Relaxed structures: P21/m HfS3(001) on Pbcn Rh2O3(001)

2 cells of HfS3(001) on 1 of Rh2O3(001), with [100] along [010]; the film is strained by +1.6% and +0.9% in the plane and −0.4% along its normal. The learned potential PET-MAD placed the film on the substrate, for up to three pairs of terminations. DFT then relaxed up to 6 Å on each side of the interface, with the rest of the substrate held and the rest of the film rigid, and the same atoms of each slab alone.

The interface (12 Hf, 54 O, 36 Rh and 36 S atoms), relaxed in r2SCAN+rVV10:
138
Lattice="5.1769 0 0 0 7.2436 0 0 0 64" pbc="T T F"
O 0.295 3.903 7.486
O 0.529 1.119 8.146
O 3.09 2.558 8.106
Rh 3.889 4.372 8.508
Rh 1.342 6.564 8.617
Rh 3.859 0.841 8.788
Rh 1.274 2.889 8.78
O 4.585 6.177 9.222
O 2.031 4.759 9.315
O 2.365 0.088 10.012
O 4.892 3.621 10.027
O 4.627 1.097 10.794
O 2.027 2.533 10.771
Rh 1.292 4.394 11.191
Rh 3.889 6.485 11.179
Rh 1.292 0.787 11.534
Rh 3.866 2.85 11.533
O 3.139 4.718 11.964
O 0.555 6.152 11.964
O 2.852 0 12.71
O 0.254 3.622 12.714
O 0.549 1.097 13.441
O 3.137 2.525 13.441
Rh 3.881 4.395 13.888
Rh 1.293 6.47 13.888
Rh 3.884 0.773 14.216
Rh 1.295 2.849 14.216
O 2.039 4.718 14.663
O 4.628 6.147 14.663
O 2.327 0 15.397
O 4.915 3.622 15.397
O 4.628 1.097 16.131
O 2.039 2.525 16.131
Rh 1.295 4.395 16.578
Rh 3.884 6.47 16.578
Rh 1.293 0.773 16.906
Rh 3.881 2.849 16.906
O 3.137 4.718 17.353
O 0.549 6.147 17.353
O 2.85 0 18.087
O 0.262 3.622 18.087
O 0.549 1.097 18.822
O 3.137 2.525 18.822
Rh 3.881 4.395 19.268
Rh 1.293 6.47 19.268
Rh 3.884 0.773 19.596
Rh 1.295 2.849 19.596
O 2.039 4.718 20.043
O 4.628 6.147 20.043
O 2.327 0 20.777
O 4.915 3.622 20.777
O 4.628 1.097 21.512
O 2.039 2.525 21.512
Rh 1.295 4.395 21.959
Rh 3.884 6.47 21.959
Rh 1.293 0.773 22.286
Rh 3.881 2.849 22.286
O 3.137 4.718 22.733
O 0.549 6.147 22.733
O 2.85 0 23.467
O 0.262 3.622 23.467
O 0.549 1.097 24.202
O 3.137 2.525 24.202
Rh 3.881 4.395 24.649
Rh 1.293 6.47 24.649
Rh 3.884 0.773 24.976
Rh 1.295 2.849 24.976
O 2.039 4.718 25.423
O 4.628 6.147 25.423
O 2.316 0.003 26.162
O 4.915 3.615 26.151
O 4.625 1.098 26.897
O 2.043 2.53 26.892
Rh 1.304 4.393 27.326
Rh 3.877 6.459 27.322
Rh 1.286 0.785 27.675
Rh 3.884 2.842 27.668
O 3.137 4.714 28.068
O 0.562 6.16 28.069
O 0.291 3.613 28.842
O 2.819 7.173 28.832
O 3.101 2.481 29.554
O 0.544 1.096 29.662
Rh 3.862 4.365 29.99
Rh 1.275 6.395 30.015
Rh 3.835 0.703 30.226
Rh 1.224 2.881 30.465
O 4.617 6.122 30.642
O 2.069 4.709 30.704
O 4.827 3.528 31.417
S 1.684 2.298 32.797
S 3.539 5.764 33.225
S 1.457 5.878 33.214
S 3.676 2.026 33.305
Hf 2.527 3.974 34.664
Hf 2.504 0.309 34.759
S 5.118 0.365 35.595
S 5.121 3.974 35.573
S 2.506 2.185 36.544
S 2.538 5.761 36.569
Hf 5.119 2.167 37.436
Hf 5.119 5.789 37.436
S 0.979 0.343 38.979
S 4.079 0.376 38.979
S 0.979 3.965 38.979
S 4.079 3.998 38.979
S 0.286 2.174 42.049
S 2.362 2.154 42.033
S 0.286 5.795 42.049
S 2.362 5.775 42.033
Hf 1.33 0.353 43.586
Hf 1.33 3.975 43.586
S 3.921 0.356 44.473
S 3.921 3.978 44.473
S 1.333 2.164 45.428
S 1.333 5.786 45.428
Hf 3.922 2.167 46.317
Hf 3.922 5.789 46.317
S 4.958 0.343 47.861
S 2.882 0.376 47.861
S 2.882 3.998 47.861
S 4.958 3.965 47.861
S 1.165 2.154 50.915
S 4.266 2.174 50.93
S 1.165 5.775 50.915
S 4.266 5.795 50.93
Hf 0.133 0.353 52.468
Hf 0.133 3.975 52.468
S 2.724 0.352 53.35
S 2.724 3.974 53.35
S 0.137 2.163 54.301
S 0.137 5.785 54.301
Hf 2.723 2.164 55.187
Hf 2.723 5.786 55.187
S 3.756 0.344 56.736
S 1.68 0.361 56.726
S 1.68 3.983 56.726
S 3.756 3.966 56.736

The strained slab of P21/m HfS3(001) alone (12 Hf and 36 S atoms), relaxed in r2SCAN+rVV10:
48
Lattice="5.1769 0 0 0 7.2436 0 0 0 38.4" pbc="T T F"
S 1.415 2.263 7.406
S 3.497 2.26 7.405
S 1.413 5.885 7.408
S 3.495 5.882 7.404
Hf 2.456 0.451 8.953
Hf 2.456 4.072 8.953
S 5.044 0.45 9.841
S 5.044 4.072 9.841
S 2.455 2.261 10.797
S 2.456 5.883 10.797
Hf 5.044 2.26 11.685
Hf 5.044 5.882 11.685
S 0.903 0.436 13.228
S 4.004 0.47 13.228
S 0.903 4.058 13.228
S 4.004 4.091 13.228
S 2.286 2.247 16.282
S 0.211 2.267 16.298
S 0.211 5.889 16.298
S 2.286 5.869 16.282
Hf 1.254 0.447 17.835
Hf 1.254 4.069 17.835
S 3.845 0.449 18.722
S 3.845 4.071 18.722
S 1.258 2.258 19.677
S 1.258 5.879 19.677
Hf 3.846 2.26 20.566
Hf 3.846 5.882 20.566
S 4.883 0.436 22.11
S 2.806 0.47 22.11
S 2.806 4.091 22.11
S 4.883 4.058 22.11
S 1.089 2.247 25.164
S 4.19 2.267 25.179
S 1.089 5.869 25.164
S 4.19 5.889 25.179
Hf 0.057 0.447 26.716
Hf 0.057 4.069 26.716
S 2.649 0.445 27.599
S 2.649 4.067 27.599
S 0.061 2.256 28.549
S 0.061 5.878 28.549
Hf 2.648 2.257 29.436
Hf 2.648 5.879 29.436
S 3.681 0.438 30.985
S 1.605 0.454 30.975
S 1.605 4.076 30.975
S 3.681 4.059 30.985
